Relaxed crystal structures

Rb3AlF6 (I4/m), relaxed in r2SCAN:
{"group": "I4/m", "cell": {"a": 6.205, "c": 8.988}, "sites": [["Al", "2a", 0, 0, 0], ["Rb", "2b", 0, 0, 0.5], ["Rb", "4d", 0, 0.5, 0.25], ["F", "4e", 0, 0, 0.2031], ["F", "8h", 0.252, 0.1486, 0]]}

RbTl2AlF6 (Fm-3m), relaxed in r2SCAN:
{"group": "Fm-3m", "cell": {"a": 8.853}, "sites": [["Tl", "8c", 0.25, 0.25, 0.25], ["Rb", "4a", 0, 0, 0], ["Al", "4b", 0.5, 0.5, 0.5], ["F", "24e", 0.2955, 0, 0]]}

Rb2LiCoF6 (Fm-3m), relaxed in r2SCAN:
{"group": "Fm-3m", "cell": {"a": 8.167}, "sites": [["Rb", "8c", 0.25, 0.25, 0.25], ["Li", "4a", 0, 0, 0], ["Co", "4b", 0.5, 0.5, 0.5], ["F", "24e", 0.2628, 0, 0]]}

Rb2LiNiF6 (I4/mmm), relaxed in r2SCAN:
{"group": "I4/mmm", "cell": {"a": 5.69, "c": 8.275}, "sites": [["Rb", "4d", 0, 0.5, 0.25], ["Li", "2a", 0, 0, 0], ["Ni", "2b", 0, 0, 0.5], ["F", "4e", 0, 0, 0.2833], ["F", "8h", 0.2584, 0.2584, 0]]}
